Relaxed structures: Fddd Sc2S3(001) on Fd-3m Si(100)

3 cells of Sc2S3(001) on 8 of Si(100), with [100] along [011]; the film is strained by +4.0% and −1.4% in the plane and −0.9% along its normal. The learned potential PET-MAD placed the film on the substrate, for up to three pairs of terminations. DFT then relaxed up to 6 Å on each side of the interface, with the rest of the substrate held and the rest of the film rigid, and the same atoms of each slab alone.

The interface (16 H, 72 S, 48 Sc and 136 Si atoms), relaxed in r2SCAN+rVV10:
272
Lattice="-7.6806 0 0 -3.8403 -15.3612 0 0 0 60.48" pbc="T T F"
H -9.598 -13.702 7.757
H -5.758 -13.702 7.757
H -9.598 -9.861 7.757
H -5.758 -9.861 7.757
H -5.758 -6.021 7.757
H -1.917 -6.021 7.757
H -5.758 -2.181 7.757
H -1.917 -2.181 7.757
H -9.606 -11.671 8.907
H -5.766 -11.671 8.907
H -9.606 -7.83 8.907
H -5.766 -7.83 8.907
H -5.766 -3.99 8.907
H -1.926 -3.99 8.907
H -5.766 -0.15 8.907
H -1.926 -0.15 8.907
Si -9.601 -13.138 9.131
Si -5.761 -13.138 9.131
Si -9.601 -9.298 9.131
Si -5.761 -9.298 9.131
Si -5.761 -5.457 9.131
Si -1.92 -5.457 9.131
Si -5.761 -1.617 9.131
Si -1.92 -1.617 9.131
Si -7.682 -13.466 10.422
Si -3.842 -13.466 10.422
Si -7.682 -9.625 10.422
Si -3.842 -9.625 10.422
Si -7.682 -5.785 10.422
Si -3.842 -5.785 10.422
Si -7.682 -1.945 10.422
Si -3.842 -1.945 10.422
Si -7.68 -11.543 11.779
Si -3.84 -11.543 11.779
Si -7.68 -7.703 11.779
Si -3.84 -7.703 11.779
Si -7.68 -3.863 11.779
Si -3.84 -3.863 11.779
Si -7.68 -0.022 11.779
Si -3.84 -0.022 11.779
Si -9.601 -15.359 13.135
Si -5.761 -15.359 13.135
Si -9.601 -11.519 13.135
Si -5.761 -11.519 13.135
Si -5.761 -7.679 13.135
Si -1.921 -7.679 13.135
Si -5.761 -3.838 13.135
Si -1.921 -3.838 13.135
Si -9.601 -13.441 14.489
Si -5.76 -13.441 14.489
Si -9.601 -9.601 14.489
Si -5.76 -9.601 14.489
Si -5.76 -5.76 14.489
Si -1.92 -5.76 14.489
Si -5.76 -1.92 14.489
Si -1.92 -1.92 14.489
Si -7.681 -13.441 15.847
Si -3.84 -13.441 15.847
Si -7.681 -9.601 15.847
Si -3.84 -9.601 15.847
Si -7.681 -5.76 15.847
Si -3.84 -5.76 15.847
Si -7.681 -1.92 15.847
Si -3.84 -1.92 15.847
Si -7.681 -11.521 17.205
Si -3.84 -11.521 17.205
Si -7.681 -7.681 17.205
Si -3.84 -7.681 17.205
Si -7.681 -3.84 17.205
Si -3.84 -3.84 17.205
Si -3.84 0 17.205
Si 0 0 17.205
Si -9.601 -11.521 18.562
Si -5.76 -11.521 18.562
Si -5.76 -7.681 18.562
Si -1.92 -7.681 18.562
Si -5.76 -3.84 18.562
Si -1.92 -3.84 18.562
Si -5.76 0 18.562
Si -1.92 0 18.562
Si -9.601 -13.441 19.92
Si -5.76 -13.441 19.92
Si -9.601 -9.601 19.92
Si -5.76 -9.601 19.92
Si -5.76 -5.76 19.92
Si -1.92 -5.76 19.92
Si -5.76 -1.92 19.92
Si -1.92 -1.92 19.92
Si -7.681 -13.441 21.278
Si -3.84 -13.441 21.278
Si -7.681 -9.601 21.278
Si -3.84 -9.601 21.278
Si -7.681 -5.76 21.278
Si -3.84 -5.76 21.278
Si -7.681 -1.92 21.278
Si -3.84 -1.92 21.278
Si -7.681 -11.521 22.636
Si -3.84 -11.521 22.636
Si -7.681 -7.681 22.636
Si -3.84 -7.681 22.636
Si -7.681 -3.84 22.636
Si -3.84 -3.84 22.636
Si -3.84 0 22.636
Si 0 0 22.636
Si -9.601 -11.521 23.993
Si -5.76 -11.521 23.993
Si -5.76 -7.681 23.993
Si -1.92 -7.681 23.993
Si -5.76 -3.84 23.993
Si -1.92 -3.84 23.993
Si -5.76 0 23.993
Si -1.92 0 23.993
Si -9.601 -13.441 25.351
Si -5.76 -13.441 25.351
Si -9.601 -9.601 25.351
Si -5.76 -9.601 25.351
Si -5.76 -5.76 25.351
Si -1.92 -5.76 25.351
Si -5.76 -1.92 25.351
Si -1.92 -1.92 25.351
Si -7.678 -5.786 26.638
Si -7.682 -1.919 26.636
Si -7.691 -13.487 26.735
Si -3.822 -13.339 26.692
Si -7.7 -9.685 26.74
Si -3.822 -9.562 26.779
Si -3.847 -5.75 26.765
Si -3.842 -1.936 26.755
Si -11.496 -15.311 27.882
Si -7.659 -3.86 27.922
Si -7.747 -7.699 27.979
Si -3.876 -0.012 28.139
Si -7.615 -11.625 28.183
Si -3.793 -11.469 28.201
Si -3.808 -7.652 28.201
Si -3.926 -3.845 28.162
Si -5.66 -15.333 29.283
Si -5.877 -7.636 29.344
Si -1.863 -3.849 29.283
Si -5.889 -0.173 29.384
Si -5.921 -3.772 29.468
Si -9.52 -11.552 29.624
Si -5.697 -11.575 29.637
Si -9.509 -7.555 29.594
Si -1.26 -1.917 30.35
Si -6.399 -5.755 30.636
Si -10.217 -13.639 30.678
Si -4.973 -13.605 30.731
Si -8.749 -9.52 30.72
Si -6.314 -9.535 30.673
Si -8.77 -5.507 30.755
Si -6.566 -1.923 30.829
S -9.377 -14.269 32.675
S -5.528 -9.161 32.712
S -5.349 -14.43 32.761
Sc -9.285 -11.748 32.836
S -9.221 -9.185 32.845
S -1.434 -4.357 32.815
Sc -1.336 -1.738 32.92
Sc -5.41 -6.537 32.993
S -5.245 -4.091 33.031
Sc -7.31 -14.408 34.496
S -7.438 -11.815 34.467
S -3.391 -11.813 34.525
S -3.272 -1.613 34.52
Sc -3.52 -9.275 34.561
S -3.522 -6.747 34.621
Sc -7.164 -4.131 34.633
Sc -11.152 -14.374 34.677
Sc -7.306 -9.249 34.711
S -7.202 -6.718 34.671
Sc -3.437 -4.202 34.696
S -7.294 -1.547 34.696
S -9.134 -14.386 36.262
S -5.485 -14.364 36.266
S -9.317 -9.284 36.288
S -5.331 -9.312 36.318
S -1.419 -4.133 36.348
Sc -9.215 -11.837 36.459
Sc -5.365 -6.721 36.512
S -5.369 -4.179 36.451
Sc -1.521 -1.595 36.465
Sc -7.29 -14.403 38.182
Sc -3.449 -9.283 38.182
Sc -7.29 -4.162 38.182
S -7.382 -11.856 38.275
S -3.359 -11.827 38.276
S -7.199 -6.707 38.276
S -3.542 -6.736 38.275
S -7.382 -1.615 38.275
S -3.359 -1.586 38.276
S -9.093 -14.403 40.033
S -5.484 -14.403 40.032
Sc -5.37 -11.842 39.954
S -9.325 -9.283 40.032
S -5.253 -9.283 40.033
Sc -9.21 -6.722 39.954
S -5.484 -4.162 40.032
S -1.412 -4.163 40.033
Sc -5.37 -1.601 39.954
Sc -9.211 -11.843 40.11
Sc -5.371 -6.722 40.11
Sc -1.53 -1.602 40.11
S -7.204 -11.853 41.789
S -3.538 -11.827 41.79
S -7.379 -6.707 41.79
S -3.364 -6.732 41.789
S -7.204 -1.612 41.789
S -3.539 -1.586 41.79
Sc -7.289 -14.4 41.881
Sc -3.448 -9.279 41.881
Sc -7.289 -4.159 41.881
Sc -5.368 -11.841 43.647
Sc -9.209 -6.721 43.647
Sc -5.368 -1.601 43.647
S -9.124 -14.414 43.741
S -5.457 -14.387 43.739
S -9.297 -9.267 43.739
S -5.284 -9.293 43.741
S -1.443 -4.173 43.741
S -5.457 -4.147 43.739
Sc -11.13 -14.403 45.418
Sc -7.29 -9.283 45.418
Sc -3.449 -4.162 45.418
S -7.171 -11.842 45.496
S -3.564 -11.844 45.498
S -7.405 -6.723 45.498
S -3.331 -6.722 45.496
S -7.171 -1.601 45.496
S -3.564 -1.603 45.498
Sc -7.291 -14.402 45.576
Sc -3.45 -9.282 45.576
Sc -7.291 -4.162 45.576
S -9.303 -14.415 47.255
S -5.281 -14.389 47.253
Sc -5.368 -11.843 47.346
S -9.121 -9.268 47.253
S -5.462 -9.295 47.255
Sc -9.208 -6.722 47.346
S -1.622 -4.175 47.255
S -5.281 -4.148 47.253
Sc -5.368 -1.602 47.346
Sc -11.132 -14.404 49.045
Sc -7.292 -9.283 49.045
Sc -3.452 -4.163 49.045
S -3.533 -11.861 49.198
S -7.211 -11.822 49.198
S -7.374 -6.741 49.198
S -3.37 -6.702 49.198
S -7.21 -1.581 49.198
S -3.533 -1.621 49.198
S -9.28 -14.389 50.908
S -5.306 -14.42 50.909
S -9.147 -9.3 50.909
S -5.439 -9.269 50.908
S -5.306 -4.18 50.909
S -1.599 -4.148 50.908
Sc -9.213 -11.843 50.998
Sc -5.374 -11.843 51.049
Sc -9.214 -6.723 51.049
Sc -5.372 -6.723 50.998
Sc -5.374 -1.602 51.049
Sc -1.532 -1.603 50.998
Sc -11.133 -14.402 52.503
Sc -7.293 -9.281 52.503
Sc -3.453 -4.161 52.503
S -3.431 -11.973 52.742
S -7.318 -11.712 52.742
S -7.271 -6.852 52.742
S -3.477 -6.591 52.742
S -3.431 -1.732 52.742
S -7.318 -1.471 52.742

The strained slab of Fddd Sc2S3(001) alone (72 S and 48 Sc atoms), relaxed in r2SCAN+rVV10:
120
Lattice="-7.6806 0 0 -3.8403 -15.3612 0 0 0 33.6" pbc="T T F"
S -5.356 -14.553 6.823
S -9.239 -14.291 6.822
S -9.197 -9.432 6.823
S -5.401 -9.17 6.822
S -5.356 -4.311 6.823
S -1.56 -4.05 6.822
Sc -9.217 -11.861 7.062
Sc -5.377 -6.74 7.061
Sc -1.536 -1.62 7.062
Sc -7.297 -14.422 8.518
Sc -3.459 -9.301 8.518
Sc -7.299 -4.181 8.518
Sc -11.136 -14.421 8.562
Sc -7.298 -9.301 8.563
Sc -3.458 -4.181 8.561
S -3.389 -11.879 8.657
S -7.364 -11.847 8.657
S -7.23 -6.758 8.657
S -3.524 -6.726 8.657
S -7.363 -1.606 8.657
S -3.389 -1.638 8.657
S -9.134 -14.401 10.367
S -5.457 -14.439 10.367
S -9.297 -9.319 10.366
S -5.294 -9.281 10.367
S -5.458 -4.199 10.366
S -1.454 -4.161 10.367
Sc -9.215 -11.862 10.519
Sc -5.375 -6.742 10.519
Sc -1.534 -1.621 10.519
Sc -7.293 -14.422 12.218
Sc -3.453 -9.302 12.218
Sc -7.294 -4.181 12.218
S -7.386 -11.876 12.311
S -3.363 -11.846 12.312
S -3.546 -6.755 12.311
S -7.204 -6.726 12.312
S -7.386 -1.635 12.311
S -3.363 -1.605 12.312
Sc -5.374 -11.861 13.99
Sc -9.214 -6.741 13.99
Sc -5.374 -1.621 13.99
S -9.097 -14.423 14.069
S -5.489 -14.422 14.068
Sc -9.215 -11.862 14.145
S -9.329 -9.302 14.068
S -5.257 -9.302 14.069
Sc -5.375 -6.741 14.145
S -5.489 -4.181 14.068
S -1.416 -4.182 14.069
Sc -1.534 -1.621 14.145
S -7.208 -11.872 15.825
S -3.542 -11.846 15.826
S -3.368 -6.751 15.825
S -7.383 -6.726 15.826
S -7.208 -1.631 15.825
S -3.542 -1.605 15.826
Sc -7.293 -14.419 15.917
Sc -3.452 -9.299 15.917
Sc -7.293 -4.178 15.917
Sc -5.372 -11.861 17.683
Sc -9.213 -6.74 17.683
Sc -5.372 -1.62 17.683
S -9.128 -14.433 17.777
S -5.461 -14.407 17.775
S -9.302 -9.286 17.775
S -5.287 -9.312 17.777
S -5.461 -4.166 17.775
S -1.447 -4.192 17.777
Sc -11.134 -14.422 19.454
S -7.175 -11.861 19.532
S -3.568 -11.863 19.534
Sc -7.294 -9.302 19.454
S -7.409 -6.742 19.534
S -3.335 -6.741 19.532
Sc -3.453 -4.182 19.454
S -7.175 -1.621 19.532
S -3.568 -1.622 19.534
Sc -7.295 -14.421 19.612
Sc -3.454 -9.301 19.612
Sc -7.295 -4.181 19.612
S -9.307 -14.435 21.291
S -5.285 -14.408 21.289
S -9.125 -9.287 21.289
S -5.466 -9.314 21.291
S -5.285 -4.167 21.289
S -1.626 -4.194 21.291
Sc -5.372 -11.862 21.381
Sc -9.212 -6.741 21.381
Sc -5.372 -1.621 21.381
Sc -11.136 -14.423 23.081
Sc -7.296 -9.303 23.081
Sc -3.456 -4.182 23.081
S -3.537 -11.88 23.234
S -7.215 -11.841 23.234
S -7.378 -6.76 23.234
S -3.374 -6.721 23.234
S -7.215 -1.601 23.234
S -3.537 -1.64 23.234
S -9.284 -14.408 24.944
S -5.311 -14.44 24.945
S -9.151 -9.319 24.945
S -5.443 -9.288 24.944
S -5.311 -4.199 24.945
S -1.603 -4.168 24.944
Sc -9.217 -11.863 25.034
Sc -5.376 -6.742 25.034
Sc -1.536 -1.622 25.034
Sc -5.378 -11.862 25.085
Sc -9.219 -6.742 25.085
Sc -5.378 -1.622 25.085
Sc -11.137 -14.421 26.539
Sc -7.297 -9.3 26.539
Sc -3.457 -4.18 26.539
S -3.435 -11.992 26.778
S -7.322 -11.731 26.778
S -7.275 -6.871 26.778
S -3.481 -6.61 26.778
S -3.435 -1.751 26.778
S -7.322 -1.49 26.778
